Relaxed point defects in HgBeSi2As4 (I-4)

Each is one defect in a periodic cell, named by the atoms that it adds and removes. Nearby atoms may have rearranged, and its site needn't be the most stable one. Unless it was free, the lattice is the bulk crystal's, which may come from another functional.

One interstitial H atom (As24Be6HHg6Si12, charge +1), relaxed in r2SCAN+rVV10:
49
Lattice="2.7857 -8.3571 -5.451 2.7857 8.3571 -5.451 8.3571 -2.7857 5.451" pbc="T T T"
Be 5.599 -2.755 -8.185
Si 8.443 0.002 -8.082
Be 5.535 2.861 -8.133
As 4.306 -4.182 -6.936
As 6.833 -1.296 -6.921
As 4.315 1.364 -6.931
Si 5.598 -5.514 -5.516
Si 5.574 0.041 -5.458
Hg 2.79 2.83 -5.453
Hg 8.361 -2.764 -5.439
Hg 2.784 -2.723 -5.444
H 3.637 -7.801 -4.532
As 6.882 -4.284 -3.962
As 4.249 -1.211 -3.975
As 9.811 -1.225 -3.968
As 6.898 1.288 -3.969
As 4.243 4.342 -3.965
As 12.44 -4.318 -3.938
As 4.39 -6.678 -3.823
Be 2.783 0.05 -2.759
Be 8.358 -5.533 -2.734
Si 5.565 -2.737 -2.724
Si 11.135 -2.743 -2.718
Be 8.351 0.03 -2.736
Si 5.579 2.815 -2.727
As 9.529 -9.555 -1.569
As 9.606 -4.081 -1.485
As 4.025 -4.047 -1.467
As 1.544 -1.435 -1.52
As 7.096 -1.414 -1.485
As 4.046 1.473 -1.495
As 9.609 1.478 -1.489
As 7.098 4.15 -1.481
As 7.111 -6.946 -1.427
Hg 10.74 5.325 -0.389
Si 8.344 -8.307 0.021
Hg 5.53 -5.501 0.028
Si 2.758 -2.74 0.012
Si 8.349 -2.748 -0.02
Hg 5.576 0.036 0.003
Si 8.338 2.795 -0.015
As 9.702 -7.069 1.469
As 7.04 -4.005 1.473
As 4.114 -1.493 1.469
As 9.685 -1.495 1.461
As 7.02 1.562 1.477
Si 8.355 -5.563 2.699
Be 5.544 -2.77 2.683
Si 8.386 0.052 2.693

One interstitial H atom (As24Be6HHg6Si12, charge -1), loosely relaxed in r2SCAN+rVV10:
49
Lattice="2.7857 -8.3571 -5.451 2.7857 8.3571 -5.451 8.3571 -2.7857 5.451" pbc="T T T"
Hg 5.582 0.033 -10.821
Si 8.35 0.021 -8.156
Be 5.497 -2.833 -8.13
As 4.184 -4.351 -7.042
As 6.792 -1.327 -6.937
As 4.308 1.35 -6.933
Si 5.509 -5.504 -5.511
Hg 2.834 -2.807 -5.528
Si 5.563 0.016 -5.454
Hg 8.334 -2.734 -5.418
Si 11.137 0.026 -5.42
Hg 2.806 2.84 -5.448
As 4.268 -6.779 -3.952
As 9.758 -6.743 -3.97
As 6.881 -4.307 -3.98
As 4.259 -1.278 -3.976
As 6.891 1.277 -3.964
As 4.25 4.359 -3.95
As 12.458 -4.307 -3.949
As 9.804 -1.22 -3.935
Be 2.78 -5.544 -2.727
Be 8.324 -5.531 -2.718
Si 5.599 -2.774 -2.707
Si 11.118 -2.783 -2.701
Be 2.842 -0.053 -2.734
Be 8.334 0.015 -2.704
Si 5.549 2.795 -2.722
Si 11.146 2.808 -2.69
Be 8.308 5.582 -2.682
As 4.042 -4.093 -1.457
As 9.573 -4.102 -1.456
As 3.978 1.5 -1.521
As 9.588 1.482 -1.455
As 7.05 4.135 -1.466
As 9.535 -9.746 -1.379
As 7.092 -7.003 -1.449
As 1.526 -1.419 -1.444
As 7.083 -1.412 -1.433
Hg 5.591 -5.518 0.047
Si 2.791 -2.749 0.016
Si 8.376 -2.737 0.041
Hg 5.505 0.126 -0.027
Si 8.321 2.821 0.009
As 9.684 -7.053 1.495
As 7.045 -3.995 1.538
As 9.842 -1.597 1.473
As 4.123 -1.479 1.492
H 7.236 -1.106 1.454
Si 8.083 -0.31 2.424
